Relaxed structures from a DFT study of these cases:
- a 2-atom Pd cluster on bare α-Al2O3(0001)
- a single Pd adatom on bare α-Al2O3(0001)
- a 3-atom Pd cluster on bare α-Al2O3(0001)
- a 4-atom Pd cluster on bare α-Al2O3(0001)
- a 5-atom Pd cluster on bare α-Al2O3(0001)
- a 6-atom Pd cluster on bare α-Al2O3(0001)

They can include metastable forms and reference structures, such as a clean host or a free molecule. Learned potentials proposed many of the starting structures, and made any amorphous part.

A slab (Al56O84Pd4), relaxed in rev-vdW-DF2 with the first 35 atoms held:
144
Lattice="12.5758 0 0 -6.2879 10.891 0 0 0 25.3" pbc="T T F"
Al 0.001 0 2
Al 8.085 1.556 2
Al 3.594 3.112 2
Al -0.897 4.668 2
Al 7.187 6.224 2
Al 2.696 7.78 2
Al -1.796 9.336 2
O 11.002 0.59 2.137
O 1.299 1.069 2.137
O 3.871 1.453 2.137
O 6.511 2.146 2.137
O 9.383 2.625 2.137
O -0.621 3.009 2.137
O 2.019 3.702 2.137
O 4.892 4.181 2.137
O 7.464 4.565 2.137
O -2.472 5.258 2.137
O 0.401 5.737 2.137
O 2.972 6.121 2.137
O 5.612 6.814 2.137
O -4.091 7.293 2.137
O -1.519 7.677 2.137
O 1.121 8.369 2.137
O 3.994 8.848 2.137
O 6.565 9.233 2.137
O -3.37 9.925 2.137
O -0.498 10.404 2.137
O 2.074 10.789 2.137
Al 5.39 1.038 3.002
Al 0.899 2.593 3.002
Al 8.984 4.149 3.002
Al 4.492 5.705 3.002
Al 0.001 7.261 3.002
Al -4.49 8.817 3.002
Al 3.594 10.373 3.002
Al 2.694 0.518 3.306
Al 10.782 2.071 3.302
Al 6.289 3.63 3.306
Al 1.8 5.187 3.296
Al -2.696 6.745 3.299
Al 5.392 8.3 3.305
Al 0.897 9.854 3.305
O 4.277 0.063 4.309
O 6.792 0.558 4.308
O 9.595 0.94 4.31
O -0.217 1.613 4.296
O 2.304 2.107 4.294
O 5.109 2.493 4.311
O 7.867 3.172 4.312
O 10.372 3.671 4.285
O 0.618 4.042 4.281
O 3.387 4.734 4.296
O 5.896 5.224 4.308
O 8.694 5.602 4.303
O -1.124 6.292 4.282
O 1.406 6.788 4.292
O 4.21 7.16 4.302
O 6.969 7.841 4.301
O -3.092 8.339 4.301
O -0.286 8.718 4.308
O 2.479 9.405 4.3
O 4.995 9.895 4.304
O -4.775 10.264 4.298
Al -0.899 4.665 5.136
Al 8.083 1.553 5.211
Al 3.593 3.107 5.192
Al 7.189 6.228 5.202
Al 2.696 7.788 5.187
Al -1.806 9.335 5.214
Al -6.28 10.888 5.207
Al 5.391 1.028 5.629
Al 0.895 2.578 5.636
Al 8.978 4.149 5.619
Al 4.503 5.705 5.614
Al -0.006 7.285 5.626
Al -4.488 8.823 5.62
Al 3.598 10.377 5.621
O -0.66 3.218 6.447
O 0.212 5.639 6.43
O 8.378 0.104 6.535
O 11.178 0.48 6.524
O 1.119 0.955 6.499
O 3.882 1.655 6.53
O 6.686 2.035 6.531
O 2.231 3.597 6.454
O 7.469 4.769 6.528
O -2.303 5.154 6.512
O 2.981 6.324 6.505
O 5.787 6.704 6.523
O 8.303 7.198 6.52
O -1.524 7.883 6.507
O 1.314 8.256 6.514
O 3.816 8.753 6.516
O 6.579 9.437 6.523
O -3.199 9.811 6.535
O -0.673 10.3 6.536
O 9.214 2.55 6.555
O 4.698 4.104 6.559
Al 1.773 5.174 7.357
Al 2.683 0.529 7.547
Al 10.825 2.068 7.52
Al 6.28 3.628 7.532
Al -2.686 6.751 7.507
Al 5.399 8.312 7.518
Al 0.892 9.825 7.552
Al -0.868 4.675 7.678
Al 0.02 0.037 7.824
Al 8.093 1.55 7.816
Al 3.556 3.089 7.81
Al 7.191 6.224 7.803
Al 2.692 7.788 7.788
Al -1.773 9.313 7.828
O 0.665 4.171 8.442
O 6.969 0.44 8.702
O 9.624 1.168 8.703
O -0.365 1.573 8.67
O 2.426 2.02 8.681
O 5.093 2.707 8.699
O 7.681 3.071 8.706
O -1.966 3.617 8.746
O 3.165 4.654 8.73
O 6.084 5.112 8.708
O 8.722 5.811 8.68
O -1.247 6.185 8.656
O 1.543 6.66 8.651
O 4.206 7.367 8.678
O 6.783 7.742 8.691
O -2.903 8.207 8.703
O -0.26 8.859 8.697
O 2.305 9.297 8.702
O 5.182 9.793 8.687
O -4.764 10.478 8.708
O -2.195 10.847 8.701
Al -4.484 8.813 8.836
Al 3.603 10.386 8.847
Al 5.387 1.039 8.853
Al 8.977 4.148 8.865
Al 4.515 5.716 8.881
Al 0.893 2.631 9.262
Al -0.004 7.26 9.323
Pd 1.827 5.358 10.362
Pd -1.013 4.814 10.465
Pd 0.772 3.389 11.637
Pd 0.163 6.612 11.732

A slab (Al56O84Pd4, net moment 2 μB), relaxed in PBEsol with the first 35 atoms held:
144
Lattice="12.5758 0 0 -6.2879 10.891 0 0 0 25.3" pbc="T T F"
Al 0.001 0 2
Al 8.085 1.556 2
Al 3.594 3.112 2
Al -0.897 4.668 2
Al 7.187 6.224 2
Al 2.696 7.78 2
Al -1.796 9.336 2
O 11.002 0.59 2.137
O 1.299 1.069 2.137
O 3.871 1.453 2.137
O 6.511 2.146 2.137
O 9.383 2.625 2.137
O -0.621 3.009 2.137
O 2.019 3.702 2.137
O 4.892 4.181 2.137
O 7.464 4.565 2.137
O -2.472 5.258 2.137
O 0.401 5.737 2.137
O 2.972 6.121 2.137
O 5.612 6.814 2.137
O -4.091 7.293 2.137
O -1.519 7.677 2.137
O 1.121 8.369 2.137
O 3.994 8.848 2.137
O 6.565 9.233 2.137
O -3.37 9.925 2.137
O -0.498 10.404 2.137
O 2.074 10.789 2.137
Al 5.39 1.038 3.002
Al 0.899 2.593 3.002
Al 8.984 4.149 3.002
Al 4.492 5.705 3.002
Al 0.001 7.261 3.002
Al -4.49 8.817 3.002
Al 3.594 10.373 3.002
Al 2.697 0.521 3.298
Al 10.781 2.074 3.293
Al 6.286 3.63 3.296
Al 1.798 5.184 3.296
Al -2.695 6.742 3.296
Al 5.392 8.3 3.298
Al 0.899 9.854 3.29
O 4.268 0.066 4.286
O 6.786 0.557 4.275
O 9.601 0.937 4.278
O -0.213 1.624 4.29
O 2.294 2.118 4.288
O 5.101 2.494 4.289
O 7.874 3.183 4.28
O 10.385 3.673 4.292
O 0.611 4.05 4.294
O 3.379 4.729 4.296
O 5.896 5.226 4.297
O 8.697 5.605 4.295
O -1.116 6.284 4.295
O 1.403 6.778 4.292
O 4.211 7.152 4.288
O 6.97 7.845 4.297
O -3.089 8.337 4.3
O -0.288 8.702 4.285
O 2.479 9.393 4.287
O 4.997 9.894 4.295
O -4.778 10.27 4.299
Al 8.081 1.556 5.15
Al 0.001 0.01 5.199
Al 3.589 3.106 5.197
Al -0.9 4.663 5.194
Al 7.188 6.227 5.197
Al 2.707 7.774 5.178
Al -1.797 9.34 5.183
Al 5.38 1.048 5.622
Al 0.904 2.592 5.596
Al 8.981 4.152 5.594
Al 4.496 5.697 5.599
Al -0.006 7.25 5.58
Al -4.496 8.826 5.606
Al 3.609 10.372 5.614
O 8.37 0.116 6.439
O -0.694 10.279 6.439
O 11.184 0.491 6.486
O 1.114 0.988 6.517
O 3.864 1.672 6.484
O 6.703 2.052 6.452
O 9.21 2.531 6.489
O -0.606 3.217 6.502
O 2.185 3.587 6.507
O 4.711 4.085 6.513
O 7.481 4.768 6.511
O -2.305 5.143 6.505
O 0.213 5.653 6.509
O 2.989 6.321 6.501
O 5.777 6.699 6.513
O 8.299 7.208 6.506
O -1.483 7.877 6.532
O 1.287 8.249 6.486
O 3.797 8.74 6.489
O 6.567 9.443 6.513
O -3.199 9.816 6.513
Al 0.897 9.862 7.345
Al 2.714 0.531 7.528
Al 10.784 2.069 7.486
Al 6.28 3.603 7.513
Al 1.804 5.177 7.507
Al -2.699 6.752 7.514
Al 5.371 8.318 7.521
Al 8.076 1.557 7.714
Al 3.614 3.085 7.802
Al -0.906 4.664 7.792
Al 7.176 6.228 7.792
Al 2.704 7.787 7.776
Al -1.79 9.383 7.794
Al 6.264 10.889 7.8
O 6.879 0.433 8.462
O 9.583 1.133 8.637
O 7.68 3.05 8.65
O 1.584 6.677 8.643
O 2.281 9.338 8.624
O 4.127 0.007 8.662
O -0.426 1.525 8.67
O 2.481 1.999 8.679
Al 0.895 2.591 8.719
O 5.129 2.659 8.666
O -2.025 3.543 8.655
Al 8.969 4.153 8.718
O 0.618 4.263 8.658
O 3.189 4.622 8.659
O 6.076 5.099 8.665
Al 4.492 5.703 8.723
O 8.7 5.826 8.665
O -1.319 6.181 8.667
Al -0.009 7.251 8.662
O 4.207 7.377 8.672
O 6.772 7.756 8.662
O -2.895 8.242 8.662
O -0.246 8.946 8.669
O 5.123 9.795 8.665
O -4.774 10.491 8.665
Al -4.487 8.823 8.75
Al 5.401 1.042 9.231
Al 3.582 10.371 9.153
Pd 0.929 10.272 10.307
Pd 9.059 0.998 10.875
Pd 6.334 1.455 11.534
Pd 1.538 10.673 12.753

A slab (Al56O84Pd4, net moment 2 μB), relaxed in rev-vdW-DF2 with the first 35 atoms held:
144
Lattice="12.5758 0 0 -6.2879 10.891 0 0 0 25.3" pbc="T T F"
Al 0.001 0 2
Al 8.085 1.556 2
Al 3.594 3.112 2
Al -0.897 4.668 2
Al 7.187 6.224 2
Al 2.696 7.78 2
Al -1.796 9.336 2
O 11.002 0.59 2.137
O 1.299 1.069 2.137
O 3.871 1.453 2.137
O 6.511 2.146 2.137
O 9.383 2.625 2.137
O -0.621 3.009 2.137
O 2.019 3.702 2.137
O 4.892 4.181 2.137
O 7.464 4.565 2.137
O -2.472 5.258 2.137
O 0.401 5.737 2.137
O 2.972 6.121 2.137
O 5.612 6.814 2.137
O -4.091 7.293 2.137
O -1.519 7.677 2.137
O 1.121 8.369 2.137
O 3.994 8.848 2.137
O 6.565 9.233 2.137
O -3.37 9.925 2.137
O -0.498 10.404 2.137
O 2.074 10.789 2.137
Al 5.39 1.038 3.002
Al 0.899 2.593 3.002
Al 8.984 4.149 3.002
Al 4.492 5.705 3.002
Al 0.001 7.261 3.002
Al -4.49 8.817 3.002
Al 3.594 10.373 3.002
Al 2.696 0.52 3.305
Al 10.781 2.074 3.301
Al 6.286 3.631 3.303
Al 1.798 5.184 3.304
Al -2.695 6.742 3.303
Al 5.392 8.299 3.305
Al 0.899 9.854 3.298
O 4.269 0.065 4.296
O 6.788 0.557 4.287
O 9.601 0.937 4.289
O -0.214 1.622 4.301
O 2.297 2.117 4.299
O 5.102 2.494 4.299
O 7.871 3.181 4.292
O 10.385 3.672 4.301
O 0.612 4.049 4.303
O 3.378 4.73 4.305
O 5.895 5.226 4.306
O 8.697 5.605 4.304
O -1.117 6.284 4.305
O 1.403 6.778 4.301
O 4.21 7.155 4.299
O 6.97 7.844 4.306
O -3.089 8.336 4.307
O -0.287 8.705 4.295
O 2.479 9.394 4.296
O 4.998 9.894 4.305
O -4.777 10.271 4.307
Al 0.003 0.008 5.209
Al 8.083 1.556 5.164
Al 3.59 3.108 5.207
Al -0.899 4.663 5.203
Al 7.187 6.226 5.206
Al 2.704 7.775 5.19
Al -1.798 9.339 5.194
Al 5.38 1.047 5.635
Al 0.904 2.592 5.619
Al 8.981 4.152 5.615
Al 4.495 5.699 5.621
Al -0.007 7.25 5.606
Al -4.495 8.824 5.625
Al 3.611 10.371 5.627
O 8.37 0.113 6.462
O 11.184 0.491 6.508
O 1.116 0.98 6.532
O 3.864 1.669 6.504
O 6.7 2.049 6.479
O 9.21 2.528 6.506
O -0.611 3.216 6.52
O 2.19 3.592 6.523
O 4.713 4.082 6.527
O 7.474 4.768 6.526
O -2.302 5.147 6.523
O 0.217 5.644 6.524
O 2.982 6.324 6.519
O 5.781 6.705 6.528
O 8.302 7.203 6.523
O -1.494 7.88 6.543
O 1.292 8.254 6.501
O 3.801 8.742 6.511
O 6.566 9.441 6.528
O -3.196 9.819 6.527
O -0.689 10.281 6.463
Al 0.899 9.862 7.365
Al 2.713 0.528 7.541
Al 10.784 2.069 7.504
Al 6.28 3.607 7.529
Al 1.803 5.178 7.521
Al -2.698 6.751 7.527
Al 5.376 8.315 7.536
Al 8.079 1.558 7.739
Al 3.612 3.09 7.819
Al -0.904 4.663 7.807
Al 7.178 6.227 7.809
Al 2.702 7.786 7.795
Al -1.793 9.375 7.811
Al 6.27 10.889 7.818
O 6.886 0.433 8.513
O 4.128 0.003 8.684
O 9.584 1.128 8.663
O -0.419 1.525 8.701
O 2.478 2.003 8.706
O 5.127 2.661 8.69
O 7.685 3.052 8.679
O -2.025 3.548 8.686
O 0.618 4.259 8.69
O 3.193 4.626 8.689
O 6.072 5.105 8.696
O 8.7 5.82 8.692
O -1.314 6.181 8.697
O 1.582 6.68 8.68
O 4.206 7.373 8.702
O 6.779 7.754 8.693
O -2.899 8.241 8.693
O -0.251 8.935 8.699
O 2.288 9.339 8.655
O 5.132 9.794 8.692
O -4.772 10.485 8.696
Al 0.895 2.592 8.836
Al 8.971 4.152 8.826
Al 4.492 5.704 8.838
Al -0.007 7.247 8.812
Al -4.487 8.822 8.854
Al 3.593 10.373 9.186
Al 5.393 1.046 9.256
Pd 0.933 10.241 10.367
Pd 9.077 0.975 10.969
Pd 6.242 1.377 11.635
Pd 1.53 10.603 12.842

A slab (Al56O84Pd5), relaxed in r2SCAN+rVV10 with the first 35 atoms held:
145
Lattice="12.5758 0 0 -6.2879 10.891 0 0 0 25.3" pbc="T T F"
Al 0.001 0 2
Al 8.085 1.556 2
Al 3.594 3.112 2
Al -0.897 4.668 2
Al 7.187 6.224 2
Al 2.696 7.78 2
Al -1.796 9.336 2
O 11.002 0.59 2.137
O 1.299 1.069 2.137
O 3.871 1.453 2.137
O 6.511 2.146 2.137
O 9.383 2.625 2.137
O -0.621 3.009 2.137
O 2.019 3.702 2.137
O 4.892 4.181 2.137
O 7.464 4.565 2.137
O -2.472 5.258 2.137
O 0.401 5.737 2.137
O 2.972 6.121 2.137
O 5.612 6.814 2.137
O -4.091 7.293 2.137
O -1.519 7.677 2.137
O 1.121 8.369 2.137
O 3.994 8.848 2.137
O 6.565 9.233 2.137
O -3.37 9.925 2.137
O -0.498 10.404 2.137
O 2.074 10.789 2.137
Al 5.39 1.038 3.002
Al 0.899 2.593 3.002
Al 8.984 4.149 3.002
Al 4.492 5.705 3.002
Al 0.001 7.261 3.002
Al -4.49 8.817 3.002
Al 3.594 10.373 3.002
Al 2.697 0.52 3.287
Al 10.779 2.075 3.278
Al 6.29 3.631 3.286
Al 1.798 5.189 3.283
Al -2.695 6.743 3.28
Al 5.389 8.297 3.286
Al 0.898 9.851 3.286
O 4.274 0.062 4.292
O 6.793 0.56 4.294
O 9.593 0.926 4.28
O -0.213 1.611 4.282
O 2.304 2.115 4.292
O 5.102 2.488 4.29
O 7.864 3.175 4.282
O 10.383 3.664 4.262
O 0.618 4.035 4.262
O 3.379 4.729 4.287
O 5.887 5.229 4.281
O 8.686 5.604 4.275
O -1.11 6.293 4.261
O 1.406 6.786 4.276
O 4.203 7.161 4.288
O 6.969 7.844 4.286
O -3.097 8.348 4.279
O -0.283 8.719 4.277
O 2.486 9.4 4.281
O 4.999 9.895 4.285
O -4.777 10.271 4.288
Al -0.893 4.671 5.119
Al 0.004 -0.001 5.174
Al 8.086 1.556 5.181
Al 3.599 3.116 5.187
Al 7.177 6.219 5.175
Al 2.688 7.782 5.184
Al -1.789 9.334 5.175
Al 5.393 1.04 5.597
Al 0.912 2.594 5.588
Al 8.968 4.147 5.598
Al 4.489 5.706 5.59
Al 0.011 7.262 5.612
Al -4.491 8.819 5.578
Al 3.587 10.365 5.569
O 9.188 2.505 6.433
O -0.606 3.212 6.445
O -2.286 5.154 6.392
O 0.235 5.601 6.415
O -1.534 7.911 6.426
O 8.398 0.095 6.52
O 11.169 0.477 6.484
O 1.103 0.976 6.497
O 3.877 1.66 6.496
O 6.688 2.037 6.498
O 2.186 3.594 6.497
O 4.707 4.092 6.497
O 7.466 4.79 6.477
O 2.982 6.332 6.486
O 5.785 6.701 6.482
O 8.306 7.201 6.482
O 1.311 8.265 6.457
O 3.811 8.773 6.499
O 6.581 9.438 6.487
O -3.218 9.796 6.524
O -0.685 10.315 6.493
Al 10.757 2.102 7.367
Al -2.668 6.726 7.353
Al 2.697 0.521 7.496
Al 6.317 3.639 7.511
Al 1.78 5.218 7.472
Al 5.383 8.286 7.482
Al 0.887 9.827 7.505
Al -0.909 4.689 7.654
Al 0.002 -0.001 7.756
Al 8.086 1.591 7.78
Al 3.591 3.122 7.769
Al 7.199 6.204 7.765
Al 2.649 7.765 7.779
Al -1.769 9.309 7.773
O -1.241 6.256 8.425
O 10.503 3.583 8.469
O 6.974 0.456 8.636
O 9.634 1.156 8.636
O -0.413 1.547 8.633
O 2.463 2.015 8.646
O 5.115 2.695 8.636
O 7.736 3.122 8.633
O 3.171 4.641 8.639
O 6.064 5.123 8.644
O 8.74 5.768 8.617
O 1.515 6.671 8.61
O 4.2 7.362 8.623
O 6.797 7.738 8.619
O -0.27 8.872 8.615
O 2.28 9.292 8.643
O 5.171 9.789 8.618
Al 3.58 10.359 8.616
O -4.777 10.491 8.646
O -2.193 10.845 8.634
O 0.572 4.261 8.653
O -2.914 8.19 8.664
Al -4.496 8.828 8.713
Al 5.392 1.032 8.765
Al 4.481 5.705 8.767
Al 0.902 2.605 8.896
Al 9.02 4.129 9.232
Al -0.018 7.251 9.201
Pd -2.697 6.516 10.371
Pd 10.958 2.319 10.461
Pd -0.62 4.641 10.683
Pd 9.616 4.256 11.635
Pd -0.539 6.991 11.589

A slab (Al56O84Pd5, net moment 2 μB), relaxed in r2SCAN+rVV10 with the first 35 atoms held:
145
Lattice="12.5758 0 0 -6.2879 10.891 0 0 0 25.3" pbc="T T F"
Al 0.001 0 2
Al 8.085 1.556 2
Al 3.594 3.112 2
Al -0.897 4.668 2
Al 7.187 6.224 2
Al 2.696 7.78 2
Al -1.796 9.336 2
O 11.002 0.59 2.137
O 1.299 1.069 2.137
O 3.871 1.453 2.137
O 6.511 2.146 2.137
O 9.383 2.625 2.137
O -0.621 3.009 2.137
O 2.019 3.702 2.137
O 4.892 4.181 2.137
O 7.464 4.565 2.137
O -2.472 5.258 2.137
O 0.401 5.737 2.137
O 2.972 6.121 2.137
O 5.612 6.814 2.137
O -4.091 7.293 2.137
O -1.519 7.677 2.137
O 1.121 8.369 2.137
O 3.994 8.848 2.137
O 6.565 9.233 2.137
O -3.37 9.925 2.137
O -0.498 10.404 2.137
O 2.074 10.789 2.137
Al 5.39 1.038 3.002
Al 0.899 2.593 3.002
Al 8.984 4.149 3.002
Al 4.492 5.705 3.002
Al 0.001 7.261 3.002
Al -4.49 8.817 3.002
Al 3.594 10.373 3.002
Al 2.697 0.52 3.28
Al 10.778 2.077 3.282
Al 6.291 3.627 3.287
Al 1.793 5.185 3.29
Al -2.693 6.742 3.289
Al 5.394 8.299 3.28
Al 0.899 9.856 3.288
O 4.287 0.066 4.279
O 6.788 0.565 4.284
O 9.585 0.936 4.278
O -0.221 1.627 4.255
O 2.304 2.121 4.271
O 5.1 2.503 4.296
O 7.866 3.175 4.282
O 10.381 3.675 4.283
O 0.611 4.052 4.288
O 3.381 4.734 4.291
O 5.894 5.231 4.286
O 8.703 5.598 4.279
O -1.102 6.284 4.295
O 1.421 6.778 4.312
O 4.197 7.152 4.292
O 6.968 7.825 4.28
O -3.085 8.33 4.282
O -0.276 8.71 4.296
O 2.473 9.401 4.284
O 4.981 9.893 4.257
O -4.772 10.262 4.255
Al 12.572 0.003 5.103
Al 8.082 1.561 5.178
Al 3.575 3.108 5.185
Al -0.905 4.663 5.195
Al 7.21 6.212 5.179
Al 2.698 7.805 5.191
Al -1.79 9.332 5.175
Al 4.495 5.698 5.53
Al 5.398 1.038 5.589
Al 0.887 2.61 5.607
Al 8.991 4.149 5.594
Al 0.007 7.244 5.608
Al -4.484 8.809 5.606
Al 3.585 10.389 5.597
O 11.184 0.5 6.426
O 1.115 0.963 6.388
O 6.534 9.439 6.379
O -3.155 9.818 6.424
O 8.358 0.106 6.477
O 3.88 1.661 6.478
O 6.68 2.037 6.488
O 9.195 2.527 6.481
O -0.631 3.22 6.465
O 2.206 3.578 6.473
O 4.708 4.133 6.526
O 7.481 4.772 6.477
O -2.302 5.144 6.5
O 0.23 5.63 6.517
O 5.752 6.69 6.504
O 8.281 7.182 6.478
O -1.503 7.875 6.498
O 1.315 8.241 6.507
O 3.8 8.747 6.462
O -0.684 10.322 6.514
O 3.071 6.289 6.599
Al 2.667 0.503 7.355
Al 5.403 8.33 7.376
Al 10.788 2.068 7.463
Al 6.298 3.632 7.502
Al -2.707 6.75 7.513
Al 0.905 9.858 7.497
Al 0.026 0.018 7.618
Al 1.768 5.121 7.562
Al 8.091 1.548 7.758
Al 3.55 3.085 7.791
Al -0.883 4.631 7.793
Al 7.208 6.236 7.779
Al 2.703 7.797 7.81
Al -1.828 9.314 7.768
Al 4.46 5.693 8.292
O -4.749 10.388 8.401
O 5.151 9.822 8.511
O 6.974 0.445 8.646
O 9.613 1.131 8.614
O -0.372 1.499 8.582
O 2.406 1.962 8.607
O 5.096 2.677 8.619
O 7.686 3.073 8.633
O -2.022 3.533 8.641
O 3.185 4.61 8.643
O 6.053 5.137 8.592
O -1.298 6.174 8.646
O 6.821 7.82 8.594
O -2.966 8.242 8.627
O -0.284 8.918 8.633
O 0.614 4.157 8.662
O 8.704 5.804 8.656
O 1.575 6.669 8.655
O 4.273 7.384 8.651
O 2.327 9.325 8.663
O -2.224 10.861 8.666
Al 5.399 1.029 8.786
Al 8.985 4.142 8.777
Al -0.007 7.254 8.782
Al 3.605 10.398 8.995
Al -4.469 8.882 9.234
Al 0.866 2.543 9.276
Pd 12.227 0.011 10.424
Pd 2.61 0.569 10.406
Pd 5.725 8.121 10.448
Pd -4.869 9.386 11.61
Pd 0.841 1.849 11.656

A slab (Al56O84Pd5, net moment 2 μB), relaxed in r2SCAN+rVV10 with the first 35 atoms held:
145
Lattice="12.5758 0 0 -6.2879 10.891 0 0 0 25.3" pbc="T T F"
Al 0.001 0 2
Al 8.085 1.556 2
Al 3.594 3.112 2
Al -0.897 4.668 2
Al 7.187 6.224 2
Al 2.696 7.78 2
Al -1.796 9.336 2
O 11.002 0.59 2.137
O 1.299 1.069 2.137
O 3.871 1.453 2.137
O 6.511 2.146 2.137
O 9.383 2.625 2.137
O -0.621 3.009 2.137
O 2.019 3.702 2.137
O 4.892 4.181 2.137
O 7.464 4.565 2.137
O -2.472 5.258 2.137
O 0.401 5.737 2.137
O 2.972 6.121 2.137
O 5.612 6.814 2.137
O -4.091 7.293 2.137
O -1.519 7.677 2.137
O 1.121 8.369 2.137
O 3.994 8.848 2.137
O 6.565 9.233 2.137
O -3.37 9.925 2.137
O -0.498 10.404 2.137
O 2.074 10.789 2.137
Al 5.39 1.038 3.002
Al 0.899 2.593 3.002
Al 8.984 4.149 3.002
Al 4.492 5.705 3.002
Al 0.001 7.261 3.002
Al -4.49 8.817 3.002
Al 3.594 10.373 3.002
Al 2.696 0.521 3.282
Al 10.779 2.074 3.278
Al 6.291 3.631 3.282
Al 1.799 5.186 3.279
Al -2.697 6.742 3.28
Al 5.391 8.297 3.28
Al 0.899 9.855 3.281
O 4.277 0.063 4.284
O 6.792 0.559 4.284
O 9.591 0.925 4.275
O -0.213 1.614 4.278
O 2.303 2.117 4.281
O 5.102 2.49 4.285
O 7.866 3.173 4.276
O 10.381 3.672 4.269
O 0.615 4.049 4.275
O 3.382 4.732 4.278
O 5.889 5.233 4.274
O 8.696 5.603 4.279
O -1.109 6.292 4.274
O 1.402 6.786 4.284
O 4.203 7.159 4.281
O 6.973 7.841 4.28
O -3.084 8.342 4.285
O -0.289 8.714 4.286
O 2.478 9.393 4.283
O 4.996 9.894 4.281
O -4.776 10.265 4.278
Al -0.903 4.667 5.141
Al 8.084 1.558 5.176
Al 3.596 3.118 5.181
Al 7.184 6.219 5.176
Al 2.698 7.777 5.178
Al -1.796 9.341 5.183
Al -6.281 10.888 5.171
Al 5.389 1.043 5.586
Al 0.91 2.59 5.597
Al 8.973 4.152 5.609
Al 4.5 5.703 5.579
Al 0 7.265 5.575
Al -4.49 8.815 5.58
Al 3.59 10.367 5.572
O 9.199 2.505 6.435
O -0.621 3.221 6.435
O -2.276 5.158 6.446
O 8.387 0.1 6.496
O 11.173 0.472 6.471
O 1.109 0.962 6.47
O 3.879 1.661 6.489
O 6.684 2.031 6.485
O 2.207 3.599 6.458
O 4.708 4.095 6.493
O 7.453 4.784 6.451
O 0.216 5.654 6.482
O 2.989 6.328 6.477
O 5.781 6.699 6.483
O 8.3 7.201 6.474
O -1.5 7.868 6.5
O 1.289 8.252 6.49
O 3.807 8.759 6.484
O 6.581 9.437 6.48
O -3.199 9.806 6.49
O -0.684 10.312 6.484
Al 10.773 2.073 7.379
Al 1.811 5.18 7.445
Al 2.684 0.532 7.488
Al 6.31 3.637 7.49
Al -2.723 6.721 7.454
Al 5.401 8.292 7.476
Al 0.901 9.868 7.483
Al -0.908 4.646 7.689
Al 0.009 0.009 7.754
Al 8.098 1.597 7.769
Al 3.579 3.108 7.768
Al 7.204 6.198 7.762
Al 2.699 7.778 7.761
Al -1.802 9.335 7.766
O 10.491 3.548 8.517
O 6.979 0.465 8.626
O 9.631 1.153 8.633
O -0.402 1.554 8.604
O 2.438 2.014 8.624
O 5.11 2.701 8.63
O 7.72 3.121 8.605
O 0.627 4.226 8.554
O 3.182 4.637 8.637
O 6.073 5.115 8.642
O 8.729 5.767 8.588
O -1.29 6.17 8.642
O 1.58 6.654 8.621
O 4.218 7.364 8.624
O 6.796 7.736 8.62
O -2.912 8.208 8.632
O -0.278 8.929 8.631
O 2.291 9.298 8.631
O 5.174 9.789 8.617
O -4.771 10.475 8.635
O -2.198 10.864 8.629
Al 4.494 5.702 8.739
Al 0.016 7.273 8.729
Al 3.592 10.368 8.723
Al 5.395 1.042 8.755
Al -4.488 8.812 8.755
Al 0.894 2.585 9.078
Al 8.963 4.166 9.223
Pd 10.918 2.662 10.475
Pd -1.732 5.51 10.738
Pd 0.494 4.232 10.859
Pd 8.917 3.906 11.64
Pd -1.223 3.971 12.763
